Relaxed structures from a DFT study of an adlayer of CO on Al/Ni-terminated NiAl(110)

They can include metastable forms and reference structures, such as a clean host or a free molecule. Learned potentials proposed many of the starting structures, and made any amorphous part.

A slab (Al32CNi32O), relaxed in rev-vdW-DF2 with the first 32 atoms held:
66
Lattice="9.9787 0 0 -3.3262 9.408 0 0 0 22.5" pbc="T T F"
Ni 0 0 6
Al 2.495 0 6
Ni 4.989 0 6
Al 7.484 0 6
Al -0.832 2.352 6
Ni 1.663 2.352 6
Al 4.158 2.352 6
Ni 6.652 2.352 6
Ni -1.663 4.704 6
Al 0.832 4.704 6
Ni 3.326 4.704 6
Al 5.821 4.704 6
Al -2.495 7.056 6
Ni 0 7.056 6
Al 2.495 7.056 6
Ni 4.989 7.056 6
Al 0.832 1.176 8.037
Ni 3.326 1.176 8.037
Al 5.821 1.176 8.037
Ni 8.316 1.176 8.037
Ni 0 3.528 8.037
Al 2.495 3.528 8.037
Ni 4.989 3.528 8.037
Al 7.484 3.528 8.037
Al -0.832 5.88 8.037
Ni 1.663 5.88 8.037
Al 4.158 5.88 8.037
Ni 6.653 5.88 8.037
Ni -1.663 8.232 8.037
Al 0.832 8.232 8.037
Ni 3.326 8.232 8.037
Al 5.821 8.232 8.037
Ni 9.969 0.007 10.032
Ni 1.658 2.339 10.025
Ni -1.661 4.718 10.025
Ni 0.008 7.05 10.032
Ni 5 7.065 10.025
Al -0.841 9.396 10.05
Ni 1.651 9.401 10.025
Al 7.478 0.007 10.051
Al 4.16 2.357 10.085
Ni 6.624 2.372 10.08
Al 9.138 2.356 10.051
Al 0.838 4.702 10.051
Ni 3.352 4.686 10.08
Al 5.816 4.7 10.086
Al -2.487 7.069 10.05
Al 2.499 7.05 10.051
Ni 3.292 1.132 11.962
Ni 8.307 1.182 11.976
Ni -0.004 3.53 11.977
Ni 1.667 5.877 11.976
Ni 6.683 5.927 11.963
Ni -1.664 8.234 11.992
Ni 3.325 8.234 11.977
Al 5.819 1.132 12.126
Al 2.448 3.514 12.124
Al 7.523 3.544 12.127
Al 4.156 5.927 12.125
Al 0.818 1.173 12.173
Ni 4.984 3.528 12.195
Al -0.822 5.885 12.173
Al 0.83 8.221 12.173
Al 5.82 8.245 12.173
C 4.973 3.531 13.963
O 4.964 3.533 15.118

A slab (Al32CNi32O), relaxed in rev-vdW-DF2 with the first 32 atoms held:
66
Lattice="9.9787 0 0 -3.3262 9.408 0 0 0 22.5" pbc="T T F"
Ni 0 0 6
Al 2.495 0 6
Ni 4.989 0 6
Al 7.484 0 6
Al -0.832 2.352 6
Ni 1.663 2.352 6
Al 4.158 2.352 6
Ni 6.652 2.352 6
Ni -1.663 4.704 6
Al 0.832 4.704 6
Ni 3.326 4.704 6
Al 5.821 4.704 6
Al -2.495 7.056 6
Ni 0 7.056 6
Al 2.495 7.056 6
Ni 4.989 7.056 6
Al 0.832 1.176 8.037
Ni 3.326 1.176 8.037
Al 5.821 1.176 8.037
Ni 8.316 1.176 8.037
Ni 0 3.528 8.037
Al 2.495 3.528 8.037
Ni 4.989 3.528 8.037
Al 7.484 3.528 8.037
Al -0.832 5.88 8.037
Ni 1.663 5.88 8.037
Al 4.158 5.88 8.037
Ni 6.653 5.88 8.037
Ni -1.663 8.232 8.037
Al 0.832 8.232 8.037
Ni 3.326 8.232 8.037
Al 5.821 8.232 8.037
Ni 4.982 0.005 10.032
Ni 6.652 2.339 10.025
Ni 3.332 4.716 10.025
Ni 5 7.049 10.031
Ni 0.012 7.061 10.025
Ni 6.643 9.399 10.025
Al 2.491 0.004 10.051
Al -0.826 2.355 10.086
Ni 1.639 2.369 10.08
Al 4.153 2.354 10.051
Ni -1.634 4.684 10.08
Al 0.83 4.697 10.086
Al 5.831 4.701 10.051
Al -2.488 7.048 10.051
Al 2.504 7.067 10.05
Al 4.151 9.395 10.05
Ni 8.287 1.129 11.962
Ni 3.324 1.178 11.975
Ni 4.994 3.527 11.977
Ni 1.698 5.922 11.962
Ni 6.662 5.873 11.977
Ni -1.66 8.228 11.977
Ni 3.329 8.23 11.991
Al 0.836 1.126 12.124
Al 2.543 3.541 12.124
Al 7.447 3.511 12.127
Al -0.828 5.92 12.127
Al 5.813 1.17 12.173
Ni 0.008 3.522 12.196
Al 4.172 5.882 12.173
Al 0.834 8.242 12.173
Al 5.823 8.218 12.173
C 0.037 3.501 13.964
O 0.059 3.485 15.119

A slab (Al32CNi32O), relaxed in rev-vdW-DF2 with the first 32 atoms held:
66
Lattice="9.9787 0 0 -3.3262 9.408 0 0 0 22.5" pbc="T T F"
Ni 0 0 6
Al 2.495 0 6
Ni 4.989 0 6
Al 7.484 0 6
Al -0.832 2.352 6
Ni 1.663 2.352 6
Al 4.158 2.352 6
Ni 6.652 2.352 6
Ni -1.663 4.704 6
Al 0.832 4.704 6
Ni 3.326 4.704 6
Al 5.821 4.704 6
Al -2.495 7.056 6
Ni 0 7.056 6
Al 2.495 7.056 6
Ni 4.989 7.056 6
Al 0.832 1.176 8.037
Ni 3.326 1.176 8.037
Al 5.821 1.176 8.037
Ni 8.316 1.176 8.037
Ni 0 3.528 8.037
Al 2.495 3.528 8.037
Ni 4.989 3.528 8.037
Al 7.484 3.528 8.037
Al -0.832 5.88 8.037
Ni 1.663 5.88 8.037
Al 4.158 5.88 8.037
Ni 6.653 5.88 8.037
Ni -1.663 8.232 8.037
Al 0.832 8.232 8.037
Ni 3.326 8.232 8.037
Al 5.821 8.232 8.037
Ni 0.021 0.001 10.047
Al 2.495 0 10.022
Al 7.484 0 10.044
Ni 1.668 2.332 10.047
Ni 6.636 2.345 10.04
Ni -1.662 4.722 10.04
Al 0.832 4.704 10.044
Ni 3.325 4.687 10.041
Al 2.514 7.042 10.05
Ni -0.005 7.077 10.046
Ni 5.005 7.063 10.041
Ni 1.642 9.406 10.046
Al 4.149 2.341 10.088
Al 9.127 2.366 10.05
Al 5.821 4.704 10.069
Al -2.487 7.067 10.088
Ni 8.267 1.174 11.974
Ni 4.988 3.526 11.995
Ni -0.014 3.575 11.974
Ni 1.676 5.835 11.974
Ni 6.654 5.883 11.995
Ni 3.374 8.235 11.974
Ni 3.239 1.055 12.091
Al 0.707 1.264 12.111
Al 0.955 8.145 12.112
Ni -1.579 8.354 12.089
Al 5.796 1.17 12.169
Al 2.497 3.504 12.168
Al 7.473 3.536 12.169
Al -0.834 5.905 12.169
Al 4.169 5.872 12.17
Al 5.846 8.239 12.169
C 2.493 0.001 13.512
O -0.835 9.406 14.695

A slab (Al32C4Ni32O4), relaxed in rev-vdW-DF2 with the first 32 atoms held:
72
Lattice="9.9787 0 0 -3.3262 9.408 0 0 0 22.5" pbc="T T F"
Ni 0 0 6
Al 2.495 0 6
Ni 4.989 0 6
Al 7.484 0 6
Al -0.832 2.352 6
Ni 1.663 2.352 6
Al 4.158 2.352 6
Ni 6.652 2.352 6
Ni -1.663 4.704 6
Al 0.832 4.704 6
Ni 3.326 4.704 6
Al 5.821 4.704 6
Al -2.495 7.056 6
Ni 0 7.056 6
Al 2.495 7.056 6
Ni 4.989 7.056 6
Al 0.832 1.176 8.037
Ni 3.326 1.176 8.037
Al 5.821 1.176 8.037
Ni 8.316 1.176 8.037
Ni 0 3.528 8.037
Al 2.495 3.528 8.037
Ni 4.989 3.528 8.037
Al 7.484 3.528 8.037
Al -0.832 5.88 8.037
Ni 1.663 5.88 8.037
Al 4.158 5.88 8.037
Ni 6.653 5.88 8.037
Ni -1.663 8.232 8.037
Al 0.832 8.232 8.037
Ni 3.326 8.232 8.037
Al 5.821 8.232 8.037
Ni 1.665 2.351 10.008
Ni -1.661 4.703 10.009
Ni 4.991 7.055 10.008
Ni 1.665 9.407 10.009
Al 7.502 0.021 10.063
Al 9.133 2.329 10.063
Al 4.176 2.373 10.063
Ni 6.654 2.351 10.134
Al 0.849 4.726 10.063
Ni 3.328 4.703 10.133
Al 5.807 4.68 10.063
Al 2.48 7.032 10.063
Al -2.477 7.077 10.063
Ni 0.002 7.055 10.134
Ni -3.325 9.407 10.133
Al -0.846 9.384 10.063
Ni 3.33 1.174 11.936
Ni 0.003 3.526 11.936
Ni 6.656 5.878 11.936
Ni 3.329 8.23 11.936
Al 5.791 1.127 12.11
Al 0.869 1.222 12.108
Al 2.464 3.478 12.109
Al 7.521 3.573 12.11
Al -0.862 5.831 12.111
Al 4.195 5.926 12.108
Al 5.79 8.182 12.108
Al 0.868 8.277 12.11
Ni 8.32 1.173 12.216
Ni 4.993 3.526 12.216
Ni 1.668 5.877 12.216
Ni -1.66 8.23 12.216
C 8.335 1.165 13.981
C 4.993 3.531 13.981
C 1.684 5.87 13.981
C -1.661 8.235 13.981
O 8.346 1.159 15.137
O 4.994 3.535 15.137
O 1.696 5.864 15.137
O -1.662 8.239 15.137

A slab (Al32C4Ni32O4), relaxed in rev-vdW-DF2 with the first 32 atoms held:
72
Lattice="9.9787 0 0 -3.3262 9.408 0 0 0 22.5" pbc="T T F"
Ni 0 0 6
Al 2.495 0 6
Ni 4.989 0 6
Al 7.484 0 6
Al -0.832 2.352 6
Ni 1.663 2.352 6
Al 4.158 2.352 6
Ni 6.652 2.352 6
Ni -1.663 4.704 6
Al 0.832 4.704 6
Ni 3.326 4.704 6
Al 5.821 4.704 6
Al -2.495 7.056 6
Ni 0 7.056 6
Al 2.495 7.056 6
Ni 4.989 7.056 6
Al 0.832 1.176 8.037
Ni 3.326 1.176 8.037
Al 5.821 1.176 8.037
Ni 8.316 1.176 8.037
Ni 0 3.528 8.037
Al 2.495 3.528 8.037
Ni 4.989 3.528 8.037
Al 7.484 3.528 8.037
Al -0.832 5.88 8.037
Ni 1.663 5.88 8.037
Al 4.158 5.88 8.037
Ni 6.653 5.88 8.037
Ni -1.663 8.232 8.037
Al 0.832 8.232 8.037
Ni 3.326 8.232 8.037
Al 5.821 8.232 8.037
Al -2.478 7.064 10.03
Ni 5.002 7.065 10.006
Al -0.849 9.401 10.03
Ni 1.65 9.399 10.005
Al 7.488 0.017 10.054
Ni 9.95 0.012 10.067
Ni 6.647 2.344 10.118
Al 9.135 2.348 10.104
Ni 1.625 2.359 10.058
Al 4.157 2.37 10.068
Ni -1.625 4.698 10.056
Al 0.844 4.708 10.104
Ni 3.332 4.713 10.118
Al 5.822 4.687 10.068
Ni 0.028 7.045 10.067
Al 2.49 7.039 10.053
Ni 3.28 1.143 11.95
Ni 6.699 5.914 11.95
Ni 3.326 8.232 11.925
Ni -1.664 8.233 11.978
Al 0.843 1.135 12.131
Al 5.742 1.123 12.087
Al 2.496 3.485 12.086
Al 7.486 3.572 12.083
Al -0.844 5.923 12.131
Al 4.236 5.932 12.088
Al 5.842 8.195 12.137
Al 0.81 8.27 12.136
Ni 8.232 1.132 12.19
Ni 0.001 3.529 12.2
Ni 4.992 3.527 12.223
Ni 1.745 5.926 12.191
C 8.088 1.04 13.949
C 1.881 6.025 13.95
C -0.001 3.531 13.969
C 5.006 3.526 13.989
O 7.979 0.963 15.097
O -0.002 3.533 15.124
O 5.018 3.525 15.144
O 1.983 6.109 15.098

A slab (Al32C4Ni32O4), relaxed in rev-vdW-DF2 with the first 32 atoms held:
72
Lattice="9.9787 0 0 -3.3262 9.408 0 0 0 22.5" pbc="T T F"
Ni 0 0 6
Al 2.495 0 6
Ni 4.989 0 6
Al 7.484 0 6
Al -0.832 2.352 6
Ni 1.663 2.352 6
Al 4.158 2.352 6
Ni 6.652 2.352 6
Ni -1.663 4.704 6
Al 0.832 4.704 6
Ni 3.326 4.704 6
Al 5.821 4.704 6
Al -2.495 7.056 6
Ni 0 7.056 6
Al 2.495 7.056 6
Ni 4.989 7.056 6
Al 0.832 1.176 8.037
Ni 3.326 1.176 8.037
Al 5.821 1.176 8.037
Ni 8.316 1.176 8.037
Ni 0 3.528 8.037
Al 2.495 3.528 8.037
Ni 4.989 3.528 8.037
Al 7.484 3.528 8.037
Al -0.832 5.88 8.037
Ni 1.663 5.88 8.037
Al 4.158 5.88 8.037
Ni 6.653 5.88 8.037
Ni -1.663 8.232 8.037
Al 0.832 8.232 8.037
Ni 3.326 8.232 8.037
Al 5.821 8.232 8.037
Al -2.477 7.064 10.03
Ni 5.003 7.065 10.005
Al -0.848 9.401 10.03
Ni 1.65 9.398 10.006
Al 7.488 0.017 10.054
Ni 9.95 0.012 10.068
Ni 6.646 2.343 10.118
Al 9.135 2.348 10.104
Ni 1.625 2.358 10.057
Al 4.156 2.369 10.068
Ni -1.623 4.698 10.057
Al 0.845 4.708 10.105
Ni 3.333 4.711 10.119
Al 5.823 4.686 10.067
Ni 0.029 7.044 10.066
Al 2.491 7.038 10.054
Ni 6.7 5.914 11.949
Ni 3.327 8.231 11.925
Ni 3.28 1.141 11.95
Ni -1.662 8.233 11.979
Al 0.843 1.135 12.133
Al 5.741 1.122 12.087
Al 2.495 3.482 12.085
Al 7.485 3.572 12.082
Al -0.841 5.923 12.131
Al 4.239 5.931 12.088
Al 5.843 8.195 12.137
Al 0.811 8.267 12.138
Ni 8.232 1.131 12.191
Ni -0.001 3.53 12.2
Ni 4.991 3.526 12.223
Ni 1.75 5.921 12.192
C 8.081 1.042 13.949
C -0.016 3.537 13.969
C 5.004 3.522 13.989
C 1.904 6.002 13.95
O 7.968 0.967 15.097
O -0.026 3.543 15.124
O 5.014 3.518 15.144
O 2.019 6.071 15.098

A slab (Al32C4Ni32O4), relaxed in rev-vdW-DF2 with the first 32 atoms held:
72
Lattice="9.9787 0 0 -3.3262 9.408 0 0 0 22.5" pbc="T T F"
Ni 0 0 6
Al 2.495 0 6
Ni 4.989 0 6
Al 7.484 0 6
Al -0.832 2.352 6
Ni 1.663 2.352 6
Al 4.158 2.352 6
Ni 6.652 2.352 6
Ni -1.663 4.704 6
Al 0.832 4.704 6
Ni 3.326 4.704 6
Al 5.821 4.704 6
Al -2.495 7.056 6
Ni 0 7.056 6
Al 2.495 7.056 6
Ni 4.989 7.056 6
Al 0.832 1.176 8.037
Ni 3.326 1.176 8.037
Al 5.821 1.176 8.037
Ni 8.316 1.176 8.037
Ni 0 3.528 8.037
Al 2.495 3.528 8.037
Ni 4.989 3.528 8.037
Al 7.484 3.528 8.037
Al -0.832 5.88 8.037
Ni 1.663 5.88 8.037
Al 4.158 5.88 8.037
Ni 6.653 5.88 8.037
Ni -1.663 8.232 8.037
Al 0.832 8.232 8.037
Ni 3.326 8.232 8.037
Al 5.821 8.232 8.037
Ni 4.988 0.001 10.015
Al 4.156 2.353 10.019
Ni 3.325 4.705 10.015
Al 2.494 7.057 10.019
Ni -0.001 0.002 10.115
Al 2.478 0.006 10.072
Ni 6.664 2.314 10.055
Ni 1.648 2.391 10.055
Al 9.146 2.353 10.098
Ni -1.665 4.706 10.113
Al 0.815 4.71 10.071
Al 5.834 4.7 10.07
Ni 5.001 7.019 10.056
Ni -0.014 7.095 10.054
Al 7.482 7.058 10.098
Al 4.171 9.404 10.072
Ni 3.341 1.23 11.952
Ni 4.968 3.477 11.951
Ni 1.679 5.935 11.951
Ni 3.305 8.181 11.952
Al 0.858 1.236 12.083
Al 5.775 1.151 12.139
Al 7.451 3.474 12.078
Al 2.533 3.557 12.14
Al -0.806 5.941 12.078
Al 4.113 5.855 12.139
Al 5.788 8.179 12.083
Al 0.871 8.261 12.14
Ni 8.306 1.11 12.21
Ni 0.001 3.605 12.21
Ni 6.642 5.811 12.208
Ni -1.661 8.306 12.211
C 8.282 1.012 13.974
C 0.004 3.751 13.971
C 6.627 5.674 13.97
C -1.649 8.412 13.975
O 8.262 0.945 15.128
O 0.009 3.855 15.122
O 6.613 5.578 15.121
O -1.638 8.486 15.128

A slab (Al32C6Ni32O6), relaxed in rev-vdW-DF2 with the first 32 atoms held:
76
Lattice="9.9787 0 0 -3.3262 9.408 0 0 0 22.5" pbc="T T F"
Ni 0 0 6
Al 2.495 0 6
Ni 4.989 0 6
Al 7.484 0 6
Al -0.832 2.352 6
Ni 1.663 2.352 6
Al 4.158 2.352 6
Ni 6.652 2.352 6
Ni -1.663 4.704 6
Al 0.832 4.704 6
Ni 3.326 4.704 6
Al 5.821 4.704 6
Al -2.495 7.056 6
Ni 0 7.056 6
Al 2.495 7.056 6
Ni 4.989 7.056 6
Al 0.832 1.176 8.037
Ni 3.326 1.176 8.037
Al 5.821 1.176 8.037
Ni 8.316 1.176 8.037
Ni 0 3.528 8.037
Al 2.495 3.528 8.037
Ni 4.989 3.528 8.037
Al 7.484 3.528 8.037
Al -0.832 5.88 8.037
Ni 1.663 5.88 8.037
Al 4.158 5.88 8.037
Ni 6.653 5.88 8.037
Ni -1.663 8.232 8.037
Al 0.832 8.232 8.037
Ni 3.326 8.232 8.037
Al 5.821 8.232 8.037
Ni 4.986 0.002 9.988
Al 7.501 0.019 10.047
Ni 1.641 2.368 10.023
Al 4.163 2.377 10.047
Al 2.483 7.034 10.047
Ni 5.007 7.043 10.028
Al -0.854 9.395 10.047
Ni -0.002 0.006 10.096
Ni 6.645 2.349 10.093
Al 9.136 2.359 10.099
Al 0.821 4.713 10.099
Ni 3.321 4.704 10.097
Al 5.821 4.7 10.097
Ni 8.311 4.707 10.088
Al -2.491 7.057 10.097
Ni 0.001 7.064 10.093
Ni 3.305 1.192 11.919
Ni 3.334 8.226 11.917
Al 5.772 1.121 12.082
Al 0.834 1.22 12.08
Al 2.454 3.511 12.08
Al 7.457 3.514 12.083
Al -0.827 5.91 12.083
Al 4.176 5.904 12.076
Al 5.804 8.206 12.076
Al 0.867 8.297 12.082
Ni 8.265 1.119 12.215
Ni 4.933 3.471 12.215
Ni -0.045 3.56 12.244
Ni 1.699 5.947 12.215
Ni 6.668 5.869 12.239
Ni -1.628 8.305 12.214
C 8.189 0.972 13.974
C 4.822 3.351 13.974
C -0.124 3.615 14.011
C 6.683 5.862 14.008
C 1.807 6.07 13.975
C -1.552 8.456 13.973
O 8.128 0.855 15.122
O 4.733 3.255 15.122
O 1.893 6.168 15.123
O -1.49 8.576 15.121
O -0.179 3.652 15.164
O 6.692 5.859 15.162

A slab (Al32C6Ni32O6), relaxed in rev-vdW-DF2 with the first 32 atoms held:
76
Lattice="9.9787 0 0 -3.3262 9.408 0 0 0 22.5" pbc="T T F"
Ni 0 0 6
Al 2.495 0 6
Ni 4.989 0 6
Al 7.484 0 6
Al -0.832 2.352 6
Ni 1.663 2.352 6
Al 4.158 2.352 6
Ni 6.652 2.352 6
Ni -1.663 4.704 6
Al 0.832 4.704 6
Ni 3.326 4.704 6
Al 5.821 4.704 6
Al -2.495 7.056 6
Ni 0 7.056 6
Al 2.495 7.056 6
Ni 4.989 7.056 6
Al 0.832 1.176 8.037
Ni 3.326 1.176 8.037
Al 5.821 1.176 8.037
Ni 8.316 1.176 8.037
Ni 0 3.528 8.037
Al 2.495 3.528 8.037
Ni 4.989 3.528 8.037
Al 7.484 3.528 8.037
Al -0.832 5.88 8.037
Ni 1.663 5.88 8.037
Al 4.158 5.88 8.037
Ni 6.653 5.88 8.037
Ni -1.663 8.232 8.037
Al 0.832 8.232 8.037
Ni 3.326 8.232 8.037
Al 5.821 8.232 8.037
Ni 1.677 2.354 10.023
Ni 6.666 2.354 10.022
Ni 3.313 4.702 10.023
Ni 8.302 4.702 10.023
Ni 0.022 0.003 10.1
Al 2.512 0 10.095
Ni 5.012 0.003 10.1
Al 7.501 0 10.095
Al 4.153 2.33 10.052
Al 9.142 2.33 10.052
Al 0.837 4.726 10.052
Al 5.826 4.726 10.052
Ni -0.022 7.053 10.1
Al 2.478 7.056 10.095
Ni 4.967 7.053 10.1
Al 7.468 7.056 10.095
Ni 0.001 3.528 11.92
Ni 4.989 3.528 11.92
Al 0.901 1.222 12.079
Al 5.89 1.222 12.079
Al 2.495 3.528 12.083
Al 7.485 3.527 12.082
Al -0.9 5.833 12.079
Al 4.089 5.834 12.079
Al 0.832 8.232 12.083
Al 5.822 8.232 12.083
Ni 3.431 1.214 12.236
Ni 8.42 1.214 12.236
Ni 1.56 5.842 12.236
Ni 6.549 5.841 12.236
Ni -1.663 8.231 12.206
Ni 3.327 8.233 12.206
C 3.578 1.299 13.995
C 8.572 1.307 13.994
C 6.401 5.747 13.994
C 1.413 5.757 13.995
C -1.663 8.232 13.976
C 3.328 8.232 13.976
O 3.682 1.379 15.143
O 8.68 1.394 15.141
O 1.309 5.679 15.143
O 6.295 5.66 15.141
O -1.663 8.234 15.13
O 3.328 8.23 15.13

A slab (Al32C6Ni32O6), relaxed in rev-vdW-DF2 with the first 32 atoms held:
76
Lattice="9.9787 0 0 -3.3262 9.408 0 0 0 22.5" pbc="T T F"
Ni 0 0 6
Al 2.495 0 6
Ni 4.989 0 6
Al 7.484 0 6
Al -0.832 2.352 6
Ni 1.663 2.352 6
Al 4.158 2.352 6
Ni 6.652 2.352 6
Ni -1.663 4.704 6
Al 0.832 4.704 6
Ni 3.326 4.704 6
Al 5.821 4.704 6
Al -2.495 7.056 6
Ni 0 7.056 6
Al 2.495 7.056 6
Ni 4.989 7.056 6
Al 0.832 1.176 8.037
Ni 3.326 1.176 8.037
Al 5.821 1.176 8.037
Ni 8.316 1.176 8.037
Ni 0 3.528 8.037
Al 2.495 3.528 8.037
Ni 4.989 3.528 8.037
Al 7.484 3.528 8.037
Al -0.832 5.88 8.037
Ni 1.663 5.88 8.037
Al 4.158 5.88 8.037
Ni 6.653 5.88 8.037
Ni -1.663 8.232 8.037
Al 0.832 8.232 8.037
Ni 3.326 8.232 8.037
Al 5.821 8.232 8.037
Ni -1.632 4.706 10.03
Ni 0.011 7.024 10.035
Al -2.495 7.056 10.011
Ni 4.979 7.089 10.035
Ni 6.622 9.407 10.03
Al 2.499 0.005 10.06
Al 7.471 0.011 10.092
Ni 1.655 2.342 10.091
Al -0.832 2.352 10.084
Al 4.158 2.352 10.09
Ni 6.661 2.363 10.092
Al 0.844 4.694 10.092
Ni 3.332 4.715 10.088
Al 5.816 4.7 10.06
Al 2.495 7.056 10.082
Ni 1.658 9.397 10.089
Ni 6.688 5.932 11.946
Ni -1.698 8.181 11.946
Al 0.805 1.101 12.07
Al 5.779 1.203 12.065
Al 2.537 3.501 12.065
Al 7.511 3.604 12.069
Al -0.851 5.892 12.137
Al 4.216 5.926 12.069
Al 0.774 8.186 12.07
Al 5.84 8.221 12.137
Ni 3.284 1.118 12.227
Ni 8.263 1.218 12.189
Ni 0.053 3.487 12.189
Ni 5.031 3.586 12.227
Ni 1.709 5.849 12.186
Ni 3.282 8.264 12.185
C 8.118 1.338 13.95
C 3.224 1.038 13.992
C 0.2 3.375 13.95
C 5.091 3.67 13.991
C 1.823 5.777 13.951
C 3.177 8.339 13.951
O 3.177 0.976 15.144
O 8.024 1.424 15.098
O 0.295 3.293 15.098
O 5.137 3.735 15.143
O 1.903 5.73 15.102
O 3.103 8.387 15.102

A slab (Al32C8Ni32O8), relaxed in rev-vdW-DF2 with the first 32 atoms held:
80
Lattice="9.9787 0 0 -3.3262 9.408 0 0 0 22.5" pbc="T T F"
Ni 0 0 6
Al 2.495 0 6
Ni 4.989 0 6
Al 7.484 0 6
Al -0.832 2.352 6
Ni 1.663 2.352 6
Al 4.158 2.352 6
Ni 6.652 2.352 6
Ni -1.663 4.704 6
Al 0.832 4.704 6
Ni 3.326 4.704 6
Al 5.821 4.704 6
Al -2.495 7.056 6
Ni 0 7.056 6
Al 2.495 7.056 6
Ni 4.989 7.056 6
Al 0.832 1.176 8.037
Ni 3.326 1.176 8.037
Al 5.821 1.176 8.037
Ni 8.316 1.176 8.037
Ni 0 3.528 8.037
Al 2.495 3.528 8.037
Ni 4.989 3.528 8.037
Al 7.484 3.528 8.037
Al -0.832 5.88 8.037
Ni 1.663 5.88 8.037
Al 4.158 5.88 8.037
Ni 6.653 5.88 8.037
Ni -1.663 8.232 8.037
Al 0.832 8.232 8.037
Ni 3.326 8.232 8.037
Al 5.821 8.232 8.037
Ni 0 0 10.028
Ni 4.99 0 10.029
Ni -1.663 4.704 10.029
Ni 3.326 4.704 10.03
Al 2.495 0 10.083
Al 7.484 0 10.083
Al -0.832 2.352 10.083
Ni 1.663 2.352 10.084
Al 4.158 2.352 10.083
Ni 6.652 2.352 10.084
Al 0.832 4.704 10.083
Al 5.821 4.704 10.083
Al -2.495 7.056 10.084
Ni 0 7.056 10.084
Al 2.495 7.056 10.083
Ni 4.99 7.057 10.084
Al 0.808 1.144 12.058
Al 5.798 1.145 12.058
Al 2.517 3.559 12.057
Al 7.506 3.56 12.058
Al -0.854 5.848 12.058
Al 4.136 5.849 12.057
Al 0.854 8.264 12.058
Al 5.843 8.265 12.058
Ni 3.285 1.204 12.215
Ni 8.275 1.205 12.215
Ni 0.039 3.5 12.214
Ni 5.029 3.5 12.214
Ni 1.624 5.908 12.214
Ni 6.612 5.909 12.215
Ni -1.623 8.203 12.216
Ni 3.366 8.205 12.214
C 3.122 1.32 13.975
C 8.114 1.319 13.976
C 0.198 3.387 13.975
C 5.189 3.387 13.975
C 1.469 6.018 13.975
C 6.449 6.026 13.975
C -1.458 8.087 13.975
C 3.525 8.093 13.975
O 3.012 1.397 15.122
O 8.006 1.396 15.123
O 0.305 3.311 15.122
O 5.297 3.311 15.122
O 1.366 6.091 15.123
O 6.339 6.104 15.122
O -1.347 8.009 15.122
O 3.632 8.019 15.122

A slab (Al32C8Ni32O8), relaxed in rev-vdW-DF2 with the first 32 atoms held:
80
Lattice="9.9787 0 0 -3.3262 9.408 0 0 0 22.5" pbc="T T F"
Ni 0 0 6
Al 2.495 0 6
Ni 4.989 0 6
Al 7.484 0 6
Al -0.832 2.352 6
Ni 1.663 2.352 6
Al 4.158 2.352 6
Ni 6.652 2.352 6
Ni -1.663 4.704 6
Al 0.832 4.704 6
Ni 3.326 4.704 6
Al 5.821 4.704 6
Al -2.495 7.056 6
Ni 0 7.056 6
Al 2.495 7.056 6
Ni 4.989 7.056 6
Al 0.832 1.176 8.037
Ni 3.326 1.176 8.037
Al 5.821 1.176 8.037
Ni 8.316 1.176 8.037
Ni 0 3.528 8.037
Al 2.495 3.528 8.037
Ni 4.989 3.528 8.037
Al 7.484 3.528 8.037
Al -0.832 5.88 8.037
Ni 1.663 5.88 8.037
Al 4.158 5.88 8.037
Ni 6.653 5.88 8.037
Ni -1.663 8.232 8.037
Al 0.832 8.232 8.037
Ni 3.326 8.232 8.037
Al 5.821 8.232 8.037
Ni 0 0 10.033
Ni -1.661 4.702 10.029
Ni 3.327 4.703 10.028
Ni 1.665 9.407 10.032
Al 2.492 0.004 10.083
Al 7.481 0.004 10.083
Ni 1.661 2.355 10.081
Al 4.154 2.353 10.084
Ni 6.649 2.355 10.082
Al 9.143 2.353 10.083
Al 0.829 4.708 10.084
Al 5.818 4.708 10.084
Ni -0.005 7.059 10.083
Al 2.489 7.057 10.083
Ni 4.985 7.058 10.081
Al 7.479 7.057 10.084
Al 0.798 1.156 12.057
Al 5.787 1.156 12.059
Al 2.503 3.569 12.057
Al 7.492 3.568 12.059
Al -0.868 5.859 12.059
Al 4.121 5.859 12.057
Al 0.838 8.272 12.059
Al 5.827 8.271 12.057
Ni 3.272 1.216 12.219
Ni 8.264 1.213 12.217
Ni 0.021 3.514 12.213
Ni 5.013 3.512 12.215
Ni 1.607 5.919 12.219
Ni 6.595 5.919 12.221
Ni -1.642 8.216 12.212
Ni 3.345 8.217 12.211
C 3.111 1.328 13.979
C 8.114 1.318 13.978
C 0.174 3.405 13.974
C 5.165 3.403 13.976
C 1.454 6.028 13.98
C 6.435 6.033 13.98
C -1.488 8.108 13.973
C 3.498 8.109 13.973
O 3.002 1.405 15.125
O 8.013 1.39 15.126
O 0.278 3.333 15.122
O 5.27 3.329 15.123
O 1.351 6.101 15.127
O 6.329 6.108 15.127
O -1.382 8.033 15.12
O 3.601 8.036 15.12
